Relaxed point defects in CaBa3S4 (Cmmm)

Each is one defect in a periodic cell, named by the atoms that it adds and removes. Nearby atoms may have rearranged, and its site needn't be the most stable one. Unless it was free, the lattice is the bulk crystal's, which may come from another functional.

One S vacancy (Ba18Ca6S23, charge +2), loosely relaxed in r2SCAN+rVV10:
47
Lattice="-6.2255 4.4092 -8.8082 6.2255 4.4092 -8.8082 0 -8.8184 -8.8082" pbc="T T T"
Ca 0.003 -0.231 -21.737
S 0.003 2.029 -19.872
Ba -3.129 -2.212 -19.821
Ba 3.137 -2.212 -19.821
S 0.004 -2.117 -19.728
S -3.331 -4.385 -17.604
S 3.335 -4.386 -17.604
S -3.03 -0.014 -17.607
Ca 0.003 0.009 -17.603
S 3.039 -0.014 -17.607
Ba 0.002 4.379 -17.587
Ba -3.019 -2.186 -15.423
Ba 3.026 -2.186 -15.423
S 0.004 -2.068 -15.417
S 0.004 2.025 -15.425
Ba -3.111 2.224 -15.427
Ba 3.119 2.223 -15.426
S 0.004 6.862 -15.419
Ba 0.002 -4.455 -13.215
S -3.322 -4.377 -13.23
S 3.328 -4.377 -13.23
S -3.036 -0.011 -13.242
Ca 0.002 0.027 -13.215
S 3.047 -0.011 -13.243
S -3.253 4.41 -13.211
Ba 0.002 4.399 -13.236
S 3.258 4.411 -13.212
S 0.004 -2.021 -11.075
S 0.004 -6.761 -10.951
Ba -3.127 -2.191 -11.018
Ba 3.134 -2.191 -11.018
S 0.004 2.048 -11.034
Ba -3.08 2.204 -11.018
Ba 3.088 2.203 -11.019
Ba 0.004 -4.206 -8.961
S -2.981 0.012 -8.82
Ca 0.003 0.027 -8.81
S 2.986 0.011 -8.82
Ba 0.002 4.345 -8.814
S 0.004 -2.091 -6.622
S 0.004 2.051 -6.603
Ba -3.128 2.208 -6.604
Ba 3.136 2.207 -6.604
Ca 0.002 0.024 -4.457
Ba 0.003 -4.282 -4.327
S 0.004 -2.098 -2.252
Ca 0.003 -0.21 -0.253

One S vacancy (Ba18Ca6S23, charge +1, atomic moments summing to 0.2 μB), loosely relaxed in r2SCAN+rVV10:
47
Lattice="-6.2255 4.4092 -8.8082 6.2255 4.4092 -8.8082 0 -8.8184 -8.8082" pbc="T T T"
Ca 0.003 -0.142 -21.827
Ba -3.125 -2.211 -19.823
Ba 3.132 -2.211 -19.822
S 0.004 -2.084 -19.784
S 0.003 2.036 -19.84
S -3.29 -4.401 -17.615
S 3.298 -4.4 -17.614
S -2.997 -0.006 -17.619
Ca 0.003 0 -17.596
S 3.006 -0.005 -17.619
Ba 0.003 4.388 -17.6
Ba -3.134 -2.19 -15.423
Ba 3.14 -2.189 -15.423
S 0.003 -2.058 -15.42
S 0.003 2.037 -15.421
Ba -3.111 2.212 -15.423
Ba 3.117 2.213 -15.423
S 0.004 6.813 -15.419
S -3.287 -4.395 -13.221
Ba 0.003 -4.42 -13.223
S 3.294 -4.394 -13.221
S -3.003 -0.006 -13.229
Ca 0.003 0.006 -13.217
S 3.01 -0.005 -13.228
S -3.245 4.411 -13.216
Ba 0.003 4.394 -13.229
S 3.253 4.411 -13.216
S 0.004 -6.764 -10.999
Ba -3.119 -2.194 -11.015
Ba 3.125 -2.195 -11.014
S 0.003 -2.044 -11.04
S 0.004 2.052 -11.022
Ba -3.088 2.201 -11.022
Ba 3.095 2.201 -11.02
Ba 0.004 -4.312 -8.87
S -2.98 0.007 -8.816
Ca 0.004 0.021 -8.813
S 2.987 0.007 -8.816
Ba 0.003 4.383 -8.811
S 0.003 -2.048 -6.618
S 0.003 2.059 -6.609
Ba -3.119 2.205 -6.608
Ba 3.126 2.206 -6.608
Ca 0.003 0.02 -4.451
Ba 0.002 -4.346 -4.383
S 0.004 -2.08 -2.229
Ca 0.004 -0.135 -0.19

One Ba vacancy (Ba17Ca6S24, charge -2), relaxed in r2SCAN+rVV10:
47
Lattice="-6.2255 4.4092 -8.8082 6.2255 4.4092 -8.8082 0 -8.8184 -8.8082" pbc="T T T"
S 0.002 2.076 -24.198
Ca 0.001 0.001 -22.042
S 0.002 -1.866 -19.932
Ba -3.056 -2.24 -19.783
Ba 3.06 -2.239 -19.783
S 0.002 2.095 -19.804
S -2.978 0.015 -17.621
Ca -0.002 -0.035 -17.62
S 2.984 0.014 -17.621
Ba 0 4.441 -17.605
Ba -3.05 -2.242 -15.465
Ba 3.054 -2.242 -15.464
S 0.002 2.118 -15.422
Ba -3.106 2.204 -15.401
Ba 3.11 2.204 -15.401
S 0.002 6.722 -15.377
S 0.002 -1.891 -15.314
Ba 0.001 -4.432 -13.345
S -3.212 -4.414 -13.221
S 3.215 -4.414 -13.221
S -3.028 -0.001 -13.217
Ca 0.002 -0.001 -13.216
S 3.029 -0.002 -13.216
S -3.212 4.412 -13.213
S 3.216 4.411 -13.212
Ba 0.001 4.43 -13.088
S 0.002 -6.724 -11.056
S 0.002 1.889 -11.118
Ba -3.106 -2.207 -11.033
Ba 3.11 -2.207 -11.032
S 0.002 -2.119 -11.009
Ba -3.05 2.241 -10.969
Ba 3.053 2.24 -10.967
Ba 0.001 -4.444 -8.829
S -2.979 -0.017 -8.812
Ca -0.002 0.033 -8.816
S 2.984 -0.018 -8.812
S -3.455 4.408 -8.812
S 3.458 4.408 -8.812
Ba -3.056 2.237 -6.65
Ba 3.059 2.237 -6.65
S 0.002 -2.099 -6.628
S 0.002 1.864 -6.5
Ba 0 -4.411 -4.407
Ca 0 -0.003 -4.391
S 0.002 -2.079 -2.235
Ca 0.001 -0.001 -0.004

One Ca vacancy (Ba18Ca5S24, charge -1, atomic moments summing to 0.6 μB), relaxed in r2SCAN+rVV10:
47
Lattice="-6.2255 4.4092 -8.8082 6.2255 4.4092 -8.8082 0 -8.8184 -8.8082" pbc="T T T"
S -0.008 2.16 -24.064
Ca -0.001 -0.044 -22.003
Ba -3.155 -2.21 -19.839
Ba 3.154 -2.209 -19.838
S -0.001 -2.033 -19.788
S 0 2.068 -19.769
S 3 -4.403 -17.615
S -2.999 -0.004 -17.63
Ca 0 0.006 -17.628
S 3 -0.002 -17.629
Ba 0.005 4.484 -17.571
S -0.004 -1.988 -15.45
Ba -3.137 -2.204 -15.429
Ba 3.129 -2.2 -15.424
S 0 2.058 -15.415
Ba -3.116 2.198 -15.421
Ba 3.117 2.199 -15.42
S 0.002 6.597 -15.187
Ba 0.002 -4.35 -13.303
S -3.259 -4.391 -13.219
S 3.262 -4.391 -13.217
S -2.954 -0.002 -13.218
Ca 0.002 0 -13.216
S 2.957 0.003 -13.213
S -3.257 4.392 -13.214
S 3.264 4.392 -13.213
Ba 0.003 4.352 -13.129
S -0.001 -6.597 -11.247
Ba -3.116 -2.197 -11.012
Ba 3.116 -2.198 -11.01
S 0 -2.058 -11.017
S 0.006 1.988 -10.983
Ba -3.128 2.201 -11.007
Ba 3.138 2.206 -11.002
Ba 0.001 -4.484 -8.86
S -2.995 0.003 -8.802
Ca 0.004 -0.005 -8.804
S 3.004 0.005 -8.802
S -2.997 4.404 -8.817
Ba 0.002 4.409 -8.812
S 0.001 -2.069 -6.664
S 0.002 2.034 -6.644
Ba -3.154 2.209 -6.593
Ba 3.157 2.211 -6.593
Ba 0.002 -4.409 -4.408
Ca 0.003 0.047 -4.427
S 0.009 -2.16 -2.368

One interstitial S atom (Ba18Ca6S25, charge -2), relaxed in r2SCAN+rVV10:
49
Lattice="-6.2255 4.4092 -8.8082 6.2255 4.4092 -8.8082 0 -8.8184 -8.8082" pbc="T T T"
S 0.131 2.078 -23.394
Ca 0.007 -0.031 -21.79
Ba -3.246 -2.213 -19.812
S 0 -2.067 -19.768
Ba 3.339 -2.249 -19.735
S -0.055 2.076 -19.627
Ba -0.091 -4.362 -17.635
S -3.028 0.026 -17.642
Ca 0.007 0.004 -17.62
S 2.863 0.133 -17.649
Ba -0.027 4.363 -17.541
Ca 0.06 8.451 -17.472
Ba 3.342 -2.229 -15.524
S -0.006 -1.933 -15.529
Ba -3.239 -2.191 -15.424
S -0.028 2.087 -15.35
Ba -3.122 2.195 -15.426
Ba 3.078 2.195 -15.423
S -0.033 6.659 -15.3
Ba 0.029 -4.216 -13.431
Ca -0.01 0.031 -13.286
S -3.155 -4.435 -13.189
S 3.281 -4.407 -13.204
S -2.978 0.044 -13.228
S 2.956 0.001 -13.248
S -3.193 4.337 -13.205
S 3.228 4.363 -13.203
Ba 6.195 0.128 -13.094
Ba 0.007 4.417 -13.126
S 0.129 -6.633 -11.872
Ba -3.19 -2.192 -11.074
Ba 3.105 -2.196 -11.067
S -0.037 -1.936 -11.147
S -0.039 2.037 -11.042
Ba -3.131 2.188 -10.999
Ba 3.072 2.177 -11
S 6.2 2.328 -10.89
Ba 0.008 -4.108 -8.91
Ca -0.032 0.065 -8.886
S -0.758 -6.8 -8.831
S -3.009 -0.004 -8.813
S 2.959 -0.029 -8.811
S 2.903 4.201 -8.771
S -3.306 4.352 -8.774
S -0.059 2.011 -6.823
S -0.021 -2.009 -6.606
Ba -3.114 2.18 -6.539
Ba 3.029 2.173 -6.539
Ca -0.012 0.055 -4.605

One interstitial S atom (Ba18Ca6S25, charge -1, atomic moments summing to 0.7 μB), loosely relaxed in r2SCAN+rVV10:
49
Lattice="-6.2255 4.4092 -8.8082 6.2255 4.4092 -8.8082 0 -8.8184 -8.8082" pbc="T T T"
S 0.018 2.041 -23.632
Ca -0.017 -0.039 -21.85
Ba -3.264 -2.199 -19.76
S -0.024 -2.051 -19.767
Ba 3.265 -2.215 -19.703
S -0.031 2.059 -19.725
Ba -0.064 -4.383 -17.631
Ca -0.006 0.004 -17.623
S -3.023 0.067 -17.625
S 2.895 0.125 -17.626
Ba -0.023 4.322 -17.57
Ca 0.078 8.349 -17.499
Ba 3.275 -2.228 -15.556
Ba -3.25 -2.209 -15.474
S -0.02 -1.962 -15.528
S -0.027 2.079 -15.357
Ba -3.122 2.223 -15.396
Ba 3.078 2.223 -15.396
S -0.019 6.63 -15.315
Ba -0.004 -4.236 -13.403
S -3.005 0.004 -13.255
Ca -0.013 0.02 -13.296
S 2.957 -0.016 -13.273
S -3.227 -4.421 -13.191
S 3.229 -4.416 -13.213
S -3.242 4.387 -13.17
S 3.215 4.393 -13.165
Ba 6.194 0.074 -13.141
Ba -0.013 4.416 -13.116
S 0.009 -6.614 -11.659
Ba -3.16 -2.187 -11.061
Ba 3.111 -2.19 -11.076
S -0.024 -1.919 -11.148
S -0.03 2.035 -11.026
Ba -3.124 2.167 -11.019
Ba 3.078 2.16 -11.016
S 6.203 2.288 -10.936
S -0.405 -6.776 -8.877
Ba 0.005 -3.972 -8.874
S -2.995 -0.003 -8.804
S 2.953 -0.027 -8.812
Ca -0.025 0.095 -8.849
S 3.006 4.236 -8.795
S -3.28 4.305 -8.787
S -0.031 2.039 -6.721
S -0.023 -1.966 -6.555
Ba 3.063 2.172 -6.557
Ba -3.104 2.175 -6.529
Ca -0.024 0.053 -4.519

One interstitial Ba atom (Ba19Ca6S24, charge +2), loosely relaxed in r2SCAN+rVV10:
49
Lattice="-6.2255 4.4092 -8.8082 6.2255 4.4092 -8.8082 0 -8.8184 -8.8082" pbc="T T T"
S 0.074 2.056 -24.203
Ca 0.084 -0.031 -22.217
S 0.037 2.258 -20.112
S 0.055 -2.092 -19.958
Ba -3.066 -2.256 -19.797
Ba 3.18 -2.232 -19.777
Ca -0.032 0.125 -18.559
Ba 0.06 4.669 -17.823
S -2.646 -0.006 -17.556
S 2.648 -0.005 -17.538
S 0.018 2.804 -15.595
Ba -3.02 2.321 -15.453
Ba 3.23 2.401 -15.454
S 0.071 6.847 -15.48
Ba 3.235 -2.407 -15.389
Ba -3.022 -2.327 -15.382
Ba 0.397 0.006 -15.407
S 0.023 -2.803 -15.249
S -2.637 -0.003 -13.28
S 2.658 -0.003 -13.292
Ba -6.07 0.102 -13.335
S -3.208 4.431 -13.211
Ba 0.065 4.497 -13.198
S 3.319 4.452 -13.201
S 3.348 -4.452 -13.148
S -3.224 -4.439 -13.141
Ba 0.061 -4.673 -13.013
Ca -0.033 -0.129 -12.267
Ba 3.179 2.233 -11.063
Ba -3.075 -2.221 -10.995
Ba 3.153 -2.196 -11.027
Ba -3.062 2.254 -11.045
S 0.058 2.097 -10.889
S 0.054 -6.836 -10.831
S 0.038 -2.26 -10.72
S -2.876 0.043 -8.884
S 2.999 0.028 -8.889
Ba 0.066 4.319 -8.84
Ca -6.149 4.387 -8.813
S -3.205 4.386 -8.821
S 3.321 4.365 -8.832
Ba 0.17 -4.516 -8.694
Ca 0.084 0.027 -8.615
S 0.075 -2.058 -6.632
S 0.071 1.971 -6.551
Ba -3.042 2.225 -6.609
Ba 3.185 2.183 -6.614
Ca 0.075 0.017 -4.412
S 0.056 -1.984 -2.39

One interstitial Ca atom (Ba18Ca7S24, charge +2), relaxed in r2SCAN+rVV10:
49
Lattice="-6.2255 4.4092 -8.8082 6.2255 4.4092 -8.8082 0 -8.8184 -8.8082" pbc="T T T"
Ca 0.06 -0.045 -22.118
S -0.059 2.103 -19.961
S 0.002 -2.072 -19.894
Ba -3.136 -2.274 -19.843
Ba 3.125 -2.207 -19.797
Ca -0.249 0.041 -18.195
S -2.983 -0.003 -17.68
Ba 0.011 4.491 -17.693
S -3.214 -4.385 -17.591
S 2.891 -0.012 -17.53
S 0.037 2.236 -15.493
Ba 3.348 -2.505 -15.412
S -6.126 -2.381 -15.418
Ba -3.051 -2.193 -15.398
Ca 1.325 0.001 -15.416
Ba -3.052 2.19 -15.439
Ba 3.349 2.5 -15.426
S 0.025 6.771 -15.448
S 0.037 -2.234 -15.339
S 2.898 0.008 -13.308
S 3.281 -4.474 -13.177
S -3.222 -4.389 -13.173
S -2.984 0 -13.156
S -3.214 4.38 -13.245
Ba 0.021 4.435 -13.22
S 3.275 4.464 -13.174
Ba 0.01 -4.495 -13.147
Ca -0.252 -0.043 -12.639
Ba 3.045 -2.189 -11.063
S -0.002 -6.785 -10.955
Ba -3.182 -2.219 -10.96
Ba 3.127 2.201 -11.042
Ba -3.137 2.27 -10.993
S -0.059 -2.106 -10.876
S 0.003 2.071 -10.941
S 3.005 -0.018 -8.85
S 3.275 4.348 -8.856
Ba 0.033 -4.45 -8.767
S -2.943 0.067 -8.846
Ca -6.173 4.378 -8.843
Ba 0.02 4.384 -8.804
Ca 0.061 0.041 -8.719
S 0.099 -2.029 -6.609
S 0.025 2.044 -6.582
Ba 3.135 2.147 -6.622
Ba -3.091 2.264 -6.593
Ba 0.031 -4.369 -4.449
Ca 0.053 0.031 -4.376
S -0.001 -2.033 -2.262

S in place of one Ba atom (Ba17Ca6S25, charge +2), relaxed in r2SCAN+rVV10:
48
Lattice="-6.2255 4.4092 -8.8082 6.2255 4.4092 -8.8082 0 -8.8184 -8.8082" pbc="T T T"
S 0.022 2.045 -24.276
Ca 0.006 0.025 -22.062
S -0.008 -1.867 -19.978
S -0.011 2.116 -19.866
Ba -3.036 -2.163 -19.839
Ba 3.03 -2.227 -19.77
Ca -0.008 0.069 -17.879
S 3.266 -4.413 -17.587
Ca 5.942 -4.418 -17.596
S -2.967 -0.016 -17.611
S 2.94 0.007 -17.614
Ba -0.015 4.361 -17.563
S -0.304 -4.453 -17.156
S -0.019 -2.788 -15.938
S 0.016 6.799 -15.452
Ba -3.13 -2.173 -15.39
Ba 3.117 -2.229 -15.445
S -0.015 1.985 -15.375
Ba -3.123 2.224 -15.411
Ba 3.094 2.207 -15.403
S -3.179 -4.408 -13.247
S 3.17 -4.404 -13.223
S -2.939 -0.016 -13.228
S 2.929 -0.014 -13.225
Ba 6.189 0.022 -13.223
S -3.329 4.433 -13.183
S 3.324 4.429 -13.198
Ba -0.013 -4.475 -13.085
Ba -0.016 4.438 -13.095
Ca 0.011 0.195 -13.043
S -0.013 -2.064 -11.076
Ba -3.13 -2.208 -11.012
Ba 3.105 -2.189 -11.016
S -0.021 2.013 -11.031
Ba -3.065 2.165 -11.027
Ba 3.038 2.23 -10.959
S 0.03 -6.835 -10.948
S -6.205 2.324 -10.887
Ca -0.013 -0.035 -8.987
Ba -0.012 -4.373 -8.785
S -2.959 0.025 -8.803
S 2.921 0.006 -8.797
S -2.344 4.389 -8.771
S -0.03 2.682 -7.142
S -0.011 -1.954 -6.577
Ba -3.154 2.159 -6.557
Ba 3.132 2.229 -6.627
Ca 0.002 -0.205 -4.111

S in place of one Ba atom (Ba17Ca6S25, charge -2), loosely relaxed in r2SCAN+rVV10:
48
Lattice="-6.2255 4.4092 -8.8082 6.2255 4.4092 -8.8082 0 -8.8184 -8.8082" pbc="T T T"
S -0.002 2.052 -24.254
Ca 0.001 -0.029 -22.158
S -0.002 -1.853 -20.026
Ba -3.051 -2.295 -19.824
Ba 3.046 -2.295 -19.824
S -0.002 2.124 -19.846
Ca -0.002 0.033 -17.911
S -2.991 -0.028 -17.69
S 2.998 -0.029 -17.69
Ba 0.002 4.429 -17.61
Ca 0.002 8.775 -17.643
S -0.004 -3.401 -16.097
Ba -2.987 -2.316 -15.52
Ba 2.983 -2.317 -15.519
S -0.001 -1.379 -15.479
S -0.001 2.109 -15.391
Ba -3.097 2.151 -15.44
Ba 3.094 2.151 -15.44
S -0.002 6.698 -15.39
S -3.211 4.372 -13.261
S 3.217 4.374 -13.262
Ba 0.002 -4.537 -13.244
S -3.221 -4.436 -13.233
S 3.222 -4.437 -13.234
S -3.004 -0.038 -13.241
S 3.007 -0.038 -13.242
Ca 0.001 0.087 -13.067
Ba 0.002 4.408 -13.109
S -0.002 -6.818 -11.063
Ba -3.105 -2.227 -11.063
Ba 3.099 -2.226 -11.065
S -0.002 -2.114 -11.062
S -0.001 1.93 -11.035
Ba -3.074 2.212 -11.001
Ba 3.071 2.212 -11.002
Ba 0.002 -4.48 -8.862
S -3.493 4.364 -8.867
S 3.497 4.364 -8.867
S -2.984 -0.042 -8.83
Ca 0.002 0.009 -8.784
S 2.986 -0.042 -8.83
S -0.002 -2.158 -6.674
Ba -3.025 2.24 -6.683
Ba 3.022 2.239 -6.681
S -0.002 1.766 -6.489
Ba 0.001 -4.45 -4.466
Ca 0.002 -0.079 -4.401
S -0.001 -2.158 -2.276

S in place of one Ba atom (Ba17Ca6S25, charge -4), relaxed in r2SCAN+rVV10:
48
Lattice="-6.2255 4.4092 -8.8082 6.2255 4.4092 -8.8082 0 -8.8184 -8.8082" pbc="T T T"
S 0.001 2.183 -24.159
Ca -0.002 0.139 -22.209
S 0.069 -1.199 -19.971
Ba -2.73 -2.376 -19.668
Ba 2.836 -2.299 -19.715
S 0.011 2.358 -19.731
S -2.964 0.021 -17.584
S 3.023 0.024 -17.58
Ca 0.019 0.1 -17.58
Ba 0.026 4.548 -17.571
S -3.651 -4.405 -17.473
S 3.428 -4.403 -17.535
Ba -3.033 -2.244 -15.44
Ba 3.066 -2.227 -15.422
S 0.021 -1.997 -15.368
S 0.015 2.083 -15.41
Ba -3.099 2.196 -15.365
Ba 3.131 2.205 -15.366
S -0.032 6.791 -15.338
Ba 0.023 -4.522 -13.297
Ca 0.008 -0.158 -13.322
S -3.162 -4.405 -13.205
S 3.228 -4.408 -13.199
S -2.99 0.006 -13.193
S 3.072 0.007 -13.202
S -3.289 4.401 -13.231
S 3.205 4.409 -13.191
Ba -6.19 0.092 -13.147
Ba -0.011 4.445 -13.123
S 0.079 1.21 -11.096
S -0.04 -6.779 -11.025
S 0.012 -2.367 -11.017
Ba -3.097 -2.197 -11.005
Ba 3.123 -2.2 -11.002
Ba 2.843 2.305 -10.893
Ba -2.721 2.387 -10.843
S -0.439 4.423 -10.277
Ca 6.148 4.418 -8.875
Ba 0.031 -4.524 -8.837
S -2.973 -0.016 -8.757
S 3.032 -0.016 -8.75
Ca 0.015 -0.092 -8.716
S 0.013 -2.134 -6.624
Ba 3.024 2.24 -6.594
Ba -3.054 2.251 -6.612
S -0.016 1.801 -6.458
Ca 0.01 0.01 -4.289
S -0.034 -2.026 -2.189

S in place of one Ba atom (Ba17Ca6S25, charge +1, atomic moments summing to 0.6 μB), loosely relaxed in r2SCAN+rVV10:
48
Lattice="-6.2255 4.4092 -8.8082 6.2255 4.4092 -8.8082 0 -8.8184 -8.8082" pbc="T T T"
S 0.014 2.064 -24.263
Ca 0.011 0.024 -22.071
S 0.009 -1.856 -19.999
S -0.005 2.118 -19.858
Ba -3.018 -2.167 -19.848
Ba 3.046 -2.236 -19.777
Ca -0.001 0.043 -17.854
S -2.668 -4.415 -17.576
S -2.971 -0.005 -17.625
S 2.958 0.008 -17.627
Ba -0.008 4.381 -17.584
S -0.59 -4.434 -16.772
S -0.031 -2.507 -15.768
Ba 3.111 -2.249 -15.48
Ba -3.133 -2.173 -15.393
S -0.005 1.993 -15.413
Ba -3.112 2.225 -15.423
Ba 3.103 2.201 -15.416
S 0.015 6.77 -15.441
S -3.187 -4.408 -13.24
S 3.193 -4.4 -13.241
S -2.958 -0.002 -13.228
S 2.956 -0.026 -13.248
Ba 6.198 0.021 -13.231
S -3.299 4.437 -13.211
S 3.308 4.41 -13.203
Ba -0.009 -4.453 -13.14
Ca 0.012 0.123 -13.117
Ba -0.006 4.429 -13.1
S -0.007 -2.068 -11.062
S 0.004 1.948 -11.104
S 0.048 -6.815 -10.976
Ba -3.12 -2.21 -11.021
Ba 3.109 -2.195 -11.034
Ba -3.034 2.186 -11.03
Ba 3.054 2.227 -10.972
S -6.18 2.333 -10.941
Ca -0.004 -0.011 -8.976
Ba -0.006 -4.38 -8.81
S -2.964 0.018 -8.816
S 2.946 -0.002 -8.815
S 3.402 4.401 -8.813
Ca 6.072 4.399 -8.801
S -0.03 2.437 -6.954
Ba 3.125 2.246 -6.661
S -0.002 -1.975 -6.592
Ba -3.144 2.166 -6.563
Ca 0.012 -0.153 -4.174

S in place of one Ba atom (Ba17Ca6S25, charge -1, atomic moments summing to 0.6 μB), loosely relaxed in r2SCAN+rVV10:
48
Lattice="-6.2255 4.4092 -8.8082 6.2255 4.4092 -8.8082 0 -8.8184 -8.8082" pbc="T T T"
S 0.001 2.054 -24.24
Ca 0.002 -0.022 -22.129
S -0.006 -1.861 -19.993
S 0.001 2.123 -19.879
Ba -3.048 -2.294 -19.819
Ba 3.034 -2.284 -19.827
Ca -0.01 0.096 -17.918
S -2.985 -0.023 -17.684
S 2.97 -0.028 -17.676
Ba 0.002 4.426 -17.62
Ca -0.002 8.769 -17.641
S 0.044 -3.46 -16.117
Ba -3.051 -2.31 -15.529
Ba 3.056 -2.3 -15.494
S -0.002 -1.5 -15.485
S -0.001 2.036 -15.441
Ba -3.101 2.163 -15.445
Ba 3.099 2.165 -15.443
S -0.002 6.708 -15.408
S -2.975 -0.045 -13.259
S -3.222 4.374 -13.259
S 3.215 4.376 -13.258
Ba 0.007 -4.597 -13.181
S -3.2 -4.433 -13.246
S 3.208 -4.44 -13.232
S 2.995 -0.033 -13.249
Ba -0.001 4.41 -13.132
Ca 0.009 0.086 -13.05
Ba -3.101 -2.222 -11.066
Ba 3.103 -2.219 -11.064
S 0.002 -2.117 -11.082
S -0.001 1.94 -11.051
S -0.012 -6.816 -11.043
Ba -3.071 2.21 -11.003
Ba 3.066 2.212 -11.004
S -3.496 4.362 -8.859
S 3.472 4.381 -8.855
Ba -0.003 -4.466 -8.847
S -2.979 -0.042 -8.839
Ca 0.001 0.019 -8.808
S 2.981 -0.038 -8.835
S -0.001 -2.114 -6.671
Ba -3.052 2.217 -6.681
Ba 3.048 2.222 -6.674
S -0.002 1.829 -6.491
Ba 0.005 -4.424 -4.464
Ca -0.004 -0.089 -4.395
S -0.005 -2.126 -2.265

S in place of one Ba atom (Ba17Ca6S25, charge -3, atomic moments summing to 0.7 μB), relaxed in r2SCAN+rVV10:
48
Lattice="-6.2255 4.4092 -8.8082 6.2255 4.4092 -8.8082 0 -8.8184 -8.8082" pbc="T T T"
S -0.004 2.156 -24.143
Ca -0.005 0.093 -22.128
S 0.01 -1.49 -19.942
S 0.005 2.22 -19.759
Ba -2.878 -2.358 -19.708
Ba 2.907 -2.322 -19.726
Ca 6.205 -4.398 -17.635
S -2.978 -0.005 -17.597
Ca 0.007 0.025 -17.576
S 2.998 -0.001 -17.593
Ba 0.01 4.504 -17.596
S -3.56 -4.389 -17.495
S 3.493 -4.39 -17.524
Ba -3.052 -2.23 -15.408
Ba 3.055 -2.23 -15.405
S 0.004 2.076 -15.427
Ba -3.109 2.192 -15.39
Ba 3.117 2.197 -15.388
S -0.011 6.785 -15.357
S 0.003 -1.951 -15.32
Ba 0.01 -4.482 -13.288
Ca 0.002 -0.1 -13.253
S -3.198 -4.417 -13.179
S 3.219 -4.426 -13.179
S -3.011 0.031 -13.169
S 3.035 0.026 -13.172
S -3.26 4.399 -13.236
Ba 0.006 4.43 -13.203
S 3.232 4.402 -13.22
Ba -6.213 0.065 -13.146
S 0.012 1.505 -11.077
S -0.007 -6.768 -11.033
Ba -3.104 -2.198 -10.996
S 0.005 -2.237 -10.997
Ba 3.115 -2.209 -10.999
Ba 2.904 2.335 -10.897
Ba -2.875 2.368 -10.878
S -0.126 4.408 -10.272
Ba 0.013 -4.504 -8.838
S -2.989 0 -8.774
S 3.009 -0.006 -8.778
Ca 0.004 -0.037 -8.731
S 0.002 -2.131 -6.63
Ba -3.049 2.25 -6.612
Ba 3.037 2.245 -6.613
S -0.007 1.832 -6.464
Ca 0.012 0.007 -4.322
S -0.005 -2.031 -2.189

S in place of one Ca atom (Ba18Ca5S25, charge +2), loosely relaxed in r2SCAN+rVV10:
48
Lattice="-6.2255 4.4092 -8.8082 6.2255 4.4092 -8.8082 0 -8.8184 -8.8082" pbc="T T T"
Ca -0.033 -0.205 -21.896
Ba 3.053 -2.125 -19.897
S -0.013 2.009 -19.892
Ba -3.082 -2.231 -19.79
S 0.012 -2.101 -19.749
S -2.941 -4.388 -17.623
S 3.845 -4.322 -17.605
S 5.865 -3.864 -17.583
S -3.038 0.003 -17.637
Ca -0.011 0.04 -17.634
S 3.013 -0.024 -17.63
Ba -0.005 4.511 -17.606
S 6.157 -2.618 -15.911
Ba -3.083 -2.209 -15.474
S -0.001 2.036 -15.451
S 0.004 -2.069 -15.44
Ba 3.034 -2.116 -15.369
Ba -3.089 2.218 -15.432
Ba 3.084 2.238 -15.434
S -0.028 6.649 -15.182
Ba -0.03 -4.304 -13.293
Ba -6.203 -0.027 -13.256
S -2.983 -0.013 -13.258
S -3.263 -4.375 -13.219
S 3.201 -4.391 -13.221
Ca -0.032 0.04 -13.217
S 3.004 0.008 -13.235
Ba -0.006 4.312 -13.182
S -3.318 4.415 -13.198
S 3.293 4.429 -13.177
S -0.008 -2.036 -11.083
Ba 3.158 2.165 -11.065
Ba -3.143 -2.163 -11.016
Ba 3.124 -2.178 -10.999
S 0.03 2.022 -10.974
Ba -3.15 2.216 -10.999
S -0.051 -7.072 -10.46
Ba -0.009 -4.181 -8.865
S -2.975 0.015 -8.806
Ca -0.003 0.045 -8.822
S 2.969 0.057 -8.806
Ba 0.002 4.327 -8.801
S -0.005 -2.073 -6.645
Ba -3.166 2.232 -6.625
S 0.01 2.058 -6.534
Ba 3.136 2.158 -6.532
Ca -0.012 -0.195 -4.533
S -0.009 -2.234 -2.442

S in place of one Ca atom (Ba18Ca5S25, charge -2), relaxed in r2SCAN+rVV10:
48
Lattice="-6.2255 4.4092 -8.8082 6.2255 4.4092 -8.8082 0 -8.8184 -8.8082" pbc="T T T"
S 0.002 2.079 -23.749
Ca 0.002 -0.191 -21.901
Ba -3.214 -2.286 -19.777
Ba 3.215 -2.284 -19.778
S 0.001 -2.079 -19.77
S 0.001 2.051 -19.802
S -2.975 0.007 -17.648
Ca 0.001 -0.014 -17.636
S 2.98 0.008 -17.649
Ba 0.003 4.51 -17.593
Ba -3.205 -2.302 -15.549
Ba 3.209 -2.3 -15.55
S 0.001 -1.998 -15.497
S 0 2.047 -15.438
Ba -3.106 2.181 -15.436
Ba 3.106 2.18 -15.435
S 0.002 6.545 -15.161
Ba 0.002 -4.362 -13.383
S -2.969 -0.051 -13.283
S 2.972 -0.053 -13.283
Ca 0.002 -0.043 -13.281
S -3.25 -4.451 -13.224
S 3.256 -4.451 -13.224
S -3.242 4.362 -13.225
S 3.25 4.362 -13.224
Ba 0.003 4.312 -13.117
S 0 -6.598 -11.384
Ba -3.126 -2.229 -11.071
Ba 3.127 -2.228 -11.07
S 0.001 -2.064 -11.102
S 0.001 1.915 -11.032
Ba -3.147 2.174 -11.016
Ba 3.15 2.171 -11.017
Ba 0.002 -4.367 -8.907
S -2.993 -0.048 -8.835
Ca 0.002 -0.014 -8.837
S 3.001 -0.048 -8.835
S -2.97 4.295 -8.848
Ba 0.001 4.348 -8.824
S 2.973 4.296 -8.85
S -0.003 -7.275 -8.161
S 0 -2.075 -6.666
S 0.002 1.963 -6.664
Ba -3.152 2.186 -6.625
Ba 3.156 2.184 -6.626
Ca 0.003 0.01 -4.419
Ba 0 -4.321 -4.348
S 0.002 -2.133 -2.327
